Relaxed point defects in Rb2CdSnTe4 (I-42m)

Each is one defect in a periodic cell, named by the atoms that it adds and removes. Nearby atoms may have rearranged, and its site needn't be the most stable one. Unless it was free, the lattice is the bulk crystal's, which may come from another functional.

Sn in place of one Te atom (Cd6Rb12Sn7Te23, charge -2), relaxed in r2SCAN+rVV10:
48
Lattice="-8.8081 8.8081 0 8.8081 8.8081 0 4.4041 4.4041 -11.0937" pbc="T T T"
Cd 4.385 4.559 -11.057
Sn -0.005 8.806 -11.064
Cd 4.383 13.179 -11.064
Rb 8.908 13.195 -11.061
Rb 4.387 17.756 -11.074
Te 7.26 10.329 -9.359
Te -1.519 10.544 -9.403
Sn -2.599 14.706 -9.4
Te 1.593 16.107 -9.323
Te 1.509 7.301 -9.189
Te 5.948 14.756 -9.238
Te 2.929 11.672 -9.065
Te 11.67 11.713 -9.025
Sn -4.227 13.357 -7.478
Cd -0.107 17.5 -7.453
Rb 4.436 8.713 -7.381
Cd -0.11 8.906 -7.423
Rb 8.785 13.223 -7.378
Sn 4.469 13.26 -7.362
Rb 4.457 17.668 -7.409
Rb 0.048 13.225 -7.329
Te 2.864 5.882 -5.584
Te -2.926 11.699 -5.551
Te 5.911 11.681 -5.566
Te 2.907 14.739 -5.577
Te 1.477 19.089 -5.628
Te 1.523 10.34 -5.511
Te -1.537 7.302 -5.447
Te -1.558 16.041 -5.434
Cd 4.294 4.312 -3.685
Rb 0.046 4.374 -3.719
Rb 4.329 8.749 -3.7
Sn 0.028 8.808 -3.697
Rb -4.434 8.854 -3.704
Rb -0.021 13.179 -3.692
Sn 0.022 17.608 -3.736
Cd 4.312 13.12 -3.648
Te 7.208 10.327 -2.064
Te 1.529 16.068 -1.99
Te -2.872 5.869 -1.865
Te 5.893 5.906 -1.857
Te 1.498 7.264 -1.875
Te -1.477 10.334 -1.902
Te 2.815 11.606 -1.715
Te -5.965 11.623 -1.645
Rb -4.206 8.75 -0.077
Rb -0.095 4.345 -0.002
Sn -4.369 13.212 0.001

Sn in place of one Te atom (Cd6Rb12Sn7Te23, charge -1, atomic moments summing to 0.5 μB), relaxed in r2SCAN+rVV10:
48
Lattice="-8.8081 8.8081 0 8.8081 8.8081 0 4.4041 4.4041 -11.0937" pbc="T T T"
Cd 4.459 4.477 -11.066
Sn 0.035 8.844 -11.068
Rb 8.919 13.172 -11.078
Rb 4.371 17.738 -11.074
Cd 4.383 13.183 -11.046
Te 7.292 10.35 -9.361
Sn -2.704 14.901 -9.419
Te 1.537 7.31 -9.293
Te -1.493 10.345 -9.287
Te 1.546 16.095 -9.35
Te 5.944 14.742 -9.205
Te 2.894 11.69 -9.071
Te 11.701 11.702 -9.053
Sn 4.561 4.561 -7.486
Cd -0.041 8.762 -7.363
Rb 4.428 8.773 -7.372
Rb -0.015 13.242 -7.372
Sn 4.453 13.248 -7.361
Rb 8.806 13.212 -7.388
Cd -0.092 17.522 -7.443
Rb 4.407 17.616 -7.393
Te 2.876 5.894 -5.608
Te -2.909 11.68 -5.616
Te 5.92 11.691 -5.573
Te 2.894 14.726 -5.584
Te 1.485 19.089 -5.601
Te 1.517 10.312 -5.497
Te -1.528 7.27 -5.383
Te -1.552 16.056 -5.436
Rb 0.066 4.359 -3.715
Sn 0.022 8.817 -3.67
Rb 4.352 8.765 -3.696
Rb -4.441 8.876 -3.716
Cd -4.486 13.118 -3.732
Cd 4.317 13.125 -3.673
Rb -0.037 13.161 -3.699
Sn 0.011 17.618 -3.726
Te 7.24 10.329 -2.021
Te 1.526 16.049 -2.014
Te -2.9 5.895 -1.859
Te 1.514 7.298 -1.877
Te -1.497 10.315 -1.885
Te -2.912 14.692 -1.87
Te -5.953 11.646 -1.673
Te 2.866 11.677 -1.644
Rb -0.069 4.459 -0.04
Rb -4.339 8.736 -0.038
Sn -4.381 13.223 -0.014

Sn in place of one Rb atom (Cd6Rb11Sn7Te24, charge +1), relaxed in r2SCAN+rVV10:
48
Lattice="-8.8081 8.8081 0 8.8081 8.8081 0 4.4041 4.4041 -11.0937" pbc="T T T"
Sn 8.727 8.847 -11.085
Rb 8.724 13.15 -11.092
Te 5.799 5.94 -9.355
Te 1.606 7.27 -9.401
Te -1.475 10.327 -9.36
Te 7.15 10.309 -9.355
Te 1.434 16.156 -9.312
Te 5.887 14.73 -9.238
Te 11.602 11.639 -9.081
Te 2.868 11.703 -9.093
Sn 4.297 4.47 -7.409
Cd -0.001 8.875 -7.39
Rb 4.406 8.86 -7.423
Cd 8.691 8.861 -7.401
Rb 8.731 13.247 -7.407
Rb -0.026 13.318 -7.392
Sn 4.406 13.255 -7.384
Rb 4.438 17.58 -7.403
Te -2.932 11.794 -5.679
Te 2.824 5.989 -5.639
Te 10.35 10.37 -5.564
Te 5.926 11.723 -5.624
Te 2.92 14.761 -5.57
Te -1.468 7.331 -5.474
Te 1.535 10.389 -5.539
Te 7.275 7.361 -5.347
Rb 0 4.423 -3.703
Cd 4.264 4.397 -3.721
Rb -4.352 8.833 -3.713
Sn 0.068 8.845 -3.711
Rb 4.345 8.86 -3.7
Rb -0.012 13.211 -3.704
Cd 4.435 13.218 -3.674
Sn 0.132 17.667 -3.722
Te -1.493 10.326 -1.954
Te 1.496 7.272 -1.93
Te 1.574 16.078 -1.946
Te -2.746 5.864 -1.751
Te 5.842 5.884 -1.837
Te 7.311 10.277 -1.846
Te 2.754 2.871 -1.686
Te 2.894 11.704 -1.73
Sn -0.206 3.504 -0.014
Sn -4.362 4.421 -0.038
Cd -0.056 8.712 -0.004
Rb -4.322 8.787 -0.033
Rb -0.052 13.172 -0.01
Cd -0.075 17.294 -0.009

One Rb vacancy (Cd16Rb31Sn16Te64, charge -1), relaxed in r2SCAN+rVV10:
127
Lattice="-17.6163 0 0 0 -17.6163 0 -8.8081 -8.8081 14.7916" pbc="T T T"
Cd -0.013 -17.613 0.005
Rb -8.805 -13.22 0
Cd -8.814 -8.809 0.006
Cd -0.007 -8.832 0.001
Rb -8.806 -4.412 0.005
Rb -13.197 -0.006 0.002
Cd -8.813 -0.006 0.002
Te -2.894 -14.755 1.743
Te -14.706 -11.663 1.737
Te -11.685 -14.716 1.778
Te -5.92 -11.702 1.766
Te -11.686 -5.913 1.776
Te -2.898 -5.913 1.78
Te -14.714 -2.893 1.767
Te -5.928 -2.89 1.774
Te -16.065 -16.144 1.896
Te -7.29 -16.11 1.929
Te -10.318 -10.318 1.94
Te -1.558 -10.288 1.902
Te -16.108 -7.28 1.929
Te -7.297 -7.282 1.934
Te -10.314 -1.526 1.939
Te -1.509 -1.542 1.941
Rb -17.608 -13.21 3.337
Sn -17.57 -17.634 3.674
Rb -13.199 -17.627 3.706
Sn -8.799 -17.622 3.708
Rb -4.391 -17.618 3.694
Cd -4.403 -13.264 3.664
Cd -13.217 -13.164 3.671
Rb -8.805 -13.202 3.704
Sn -17.659 -8.797 3.672
Rb -13.216 -8.816 3.694
Sn -8.807 -8.799 3.712
Rb -4.41 -8.814 3.703
Rb -17.618 -4.397 3.711
Cd -13.212 -4.404 3.708
Rb -8.812 -4.393 3.739
Cd -4.419 -4.41 3.711
Te -19.099 -16.091 5.417
Te -16.132 -10.332 5.421
Te -16.086 -19.141 5.485
Te -7.289 -19.135 5.485
Te -10.318 -16.11 5.48
Te -7.293 -10.308 5.491
Te -19.145 -7.281 5.477
Te -10.321 -7.284 5.485
Te -20.513 -20.505 5.633
Te -11.682 -20.525 5.648
Te -14.719 -14.724 5.583
Te -5.922 -14.738 5.63
Te -20.51 -11.699 5.576
Te -11.683 -11.685 5.629
Te -14.726 -5.924 5.634
Te -5.934 -5.911 5.651
Rb -17.613 -13.217 7.282
Sn -22.028 -22.011 7.419
Cd -17.629 -17.607 7.374
Rb -13.213 -17.618 7.396
Cd -8.819 -17.635 7.42
Rb -4.402 -17.607 7.392
Sn -13.213 -13.222 7.37
Rb -8.803 -13.224 7.398
Sn -4.396 -13.197 7.368
Cd -17.618 -8.825 7.372
Rb -13.22 -8.805 7.393
Cd -8.809 -8.795 7.427
Rb -4.408 -8.795 7.398
Rb -17.615 -4.414 7.393
Sn -13.208 -4.421 7.418
Rb -8.807 -22.027 7.497
Te -20.493 -14.712 9.142
Te -14.735 -11.708 9.143
Te -14.728 -20.493 9.161
Te -5.908 -20.503 9.21
Te -11.705 -14.73 9.162
Te -5.908 -11.689 9.155
Te -20.503 -5.927 9.168
Te -11.708 -5.92 9.212
Te -19.128 -19.122 9.317
Te -16.092 -16.102 9.303
Te -7.273 -16.094 9.306
Te -19.14 -10.326 9.309
Te -10.347 -10.334 9.314
Te -16.104 -7.302 9.306
Te -10.299 -19.137 9.37
Te -7.322 -7.285 9.371
Cd -22.03 -22.067 11.126
Rb -17.616 -22.011 11.093
Cd -13.211 -21.976 11.124
Rb -22.007 -17.621 11.092
Sn -17.604 -17.611 11.085
Rb -13.203 -17.633 11.092
Sn -8.76 -17.604 11.114
Cd -22.016 -13.216 11.079
Rb -17.62 -13.205 11.059
Cd -13.226 -13.214 11.083
Rb -8.809 -13.205 11.082
Rb -22.025 -8.812 11.087
Sn -17.621 -8.814 11.08
Rb -13.214 -8.818 11.095
Sn -8.86 -8.818 11.116
Rb -8.814 -22.013 11.455
Te -19.127 -24.915 12.858
Te -10.363 -24.945 12.897
Te -24.868 -19.09 12.894
Te -16.101 -19.125 12.867
Te -19.126 -16.095 12.854
Te -10.313 -16.086 12.855
Te -24.917 -10.33 12.857
Te -16.103 -10.325 12.855
Te -14.736 -23.529 13.019
Te -20.493 -20.508 13.014
Te -11.71 -20.472 13.043
Te -23.528 -14.726 13.009
Te -14.735 -14.73 13.015
Te -20.498 -11.695 13.009
Te -11.707 -11.701 13.01
Te -23.519 -23.566 13.05
Sn -22.025 -22.019 14.788
Sn -13.193 -22.023 14.786
Rb -22.004 -17.605 14.786
Rb -13.229 -17.602 14.789
Sn -22.01 -13.216 14.783
Sn -13.219 -13.213 14.79
Rb -8.807 -13.223 14.785
Rb -13.23 -8.812 14.789

Cd in place of one Sn atom (Cd17Rb32Sn15Te64, charge -2), relaxed in r2SCAN+rVV10:
128
Lattice="-17.6163 0 0 0 -17.6163 0 -8.8081 -8.8081 14.7916" pbc="T T T"
Rb -13.269 -17.573 0.01
Rb -17.577 -13.278 0.012
Sn -4.39 -13.226 0.018
Cd -0.004 -8.811 0.004
Sn -13.218 -4.396 0.017
Rb -0.038 -4.346 0.013
Cd -8.812 -0.001 0.005
Rb -4.337 -0.035 0.014
Cd -17.615 -17.612 0.155
Te -11.673 -14.714 1.76
Te -2.88 -14.735 1.785
Te -14.713 -11.673 1.754
Te -5.918 -11.699 1.776
Te -11.698 -5.922 1.781
Te -2.895 -5.936 1.757
Te -14.733 -2.882 1.775
Te -5.936 -2.896 1.753
Te -7.275 -16.113 1.923
Te -16.033 -16.034 1.862
Te -10.32 -10.32 1.922
Te -1.504 -10.339 1.928
Te -16.113 -7.277 1.923
Te -7.294 -7.295 1.914
Te -1.576 -1.576 1.863
Te -10.335 -1.504 1.929
Cd -17.61 -17.614 3.689
Rb -13.316 -17.619 3.691
Sn -8.802 -17.616 3.698
Rb -4.3 -17.623 3.692
Rb -17.609 -13.31 3.693
Cd -13.232 -13.229 3.678
Rb -8.805 -13.213 3.694
Cd -4.387 -13.232 3.709
Sn -17.613 -8.808 3.697
Rb -13.216 -8.815 3.694
Sn -8.804 -8.807 3.695
Rb -4.401 -8.814 3.693
Cd -13.234 -4.385 3.706
Rb -8.805 -4.396 3.694
Cd -4.388 -4.386 3.677
Rb -17.613 -4.293 3.691
Te -16.033 -19.192 5.522
Te -7.273 -19.122 5.469
Te -10.337 -16.108 5.463
Te -19.192 -16.034 5.516
Te -16.109 -10.338 5.468
Te -7.293 -10.322 5.472
Te -19.123 -7.275 5.463
Te -10.323 -7.293 5.466
Te -20.496 -20.496 5.602
Te -11.673 -20.518 5.626
Te -14.73 -14.731 5.609
Te -5.942 -14.713 5.632
Te -20.518 -11.674 5.629
Te -11.696 -11.694 5.611
Te -14.712 -5.941 5.63
Te -5.915 -5.918 5.608
Cd -17.62 -17.619 7.227
Rb -17.577 -21.961 7.374
Sn -13.213 -22.015 7.4
Rb -13.269 -17.65 7.376
Rb -21.951 -17.572 7.376
Cd -8.81 -17.617 7.385
Rb -17.655 -13.279 7.376
Sn -22.011 -13.218 7.402
Sn -13.217 -13.221 7.373
Rb -8.816 -13.212 7.397
Cd -17.619 -8.807 7.385
Rb -13.204 -8.812 7.396
Cd -8.81 -8.807 7.409
Rb -4.409 -8.798 7.396
Rb -8.801 -4.415 7.395
Sn -4.388 -4.392 7.368
Te -5.912 -20.49 9.134
Te -11.693 -14.737 9.142
Te -14.737 -11.695 9.136
Te -20.491 -5.915 9.138
Te -14.705 -20.526 9.221
Te -20.526 -14.704 9.229
Te -5.928 -11.687 9.161
Te -11.688 -5.927 9.165
Te -19.133 -19.133 9.307
Te -10.32 -19.126 9.321
Te -16.099 -16.102 9.304
Te -7.289 -16.103 9.315
Te -19.125 -10.32 9.319
Te -10.317 -10.318 9.339
Te -16.101 -7.29 9.316
Te -7.293 -7.294 9.334
Sn -17.614 -17.618 11.042
Cd -22.005 -22.003 11.066
Rb -17.624 -22.014 11.079
Cd -13.198 -22.036 11.113
Rb -8.811 -22.017 11.097
Rb -22.017 -17.632 11.08
Rb -13.217 -17.614 11.084
Sn -8.801 -17.614 11.094
Cd -22.04 -13.194 11.113
Rb -17.604 -13.212 11.085
Cd -13.231 -13.228 11.066
Rb -8.796 -13.206 11.097
Rb -22.022 -8.821 11.096
Sn -17.61 -8.806 11.094
Rb -13.21 -8.805 11.097
Sn -8.802 -8.805 11.135
Te -16.106 -19.13 12.844
Te -19.13 -16.104 12.838
Te -19.132 -24.908 12.864
Te -10.322 -24.903 12.868
Te -24.908 -19.133 12.868
Te -10.321 -16.099 12.864
Te -11.716 -11.717 12.95
Te -24.905 -10.321 12.873
Te -16.099 -10.322 12.869
Te -23.511 -23.513 12.955
Te -14.726 -23.546 13.041
Te -20.495 -20.496 13.014
Te -11.686 -20.506 13.042
Te -23.545 -14.727 13.041
Te -14.733 -14.733 13.015
Te -20.503 -11.687 13.04
Sn -22.021 -22.026 14.779
Rb -17.608 -22.019 14.786
Rb -22.011 -17.605 14.784
Cd -17.622 -17.617 14.768
Rb -13.215 -17.625 14.784
Rb -17.627 -13.222 14.784
Sn -13.201 -13.205 14.777
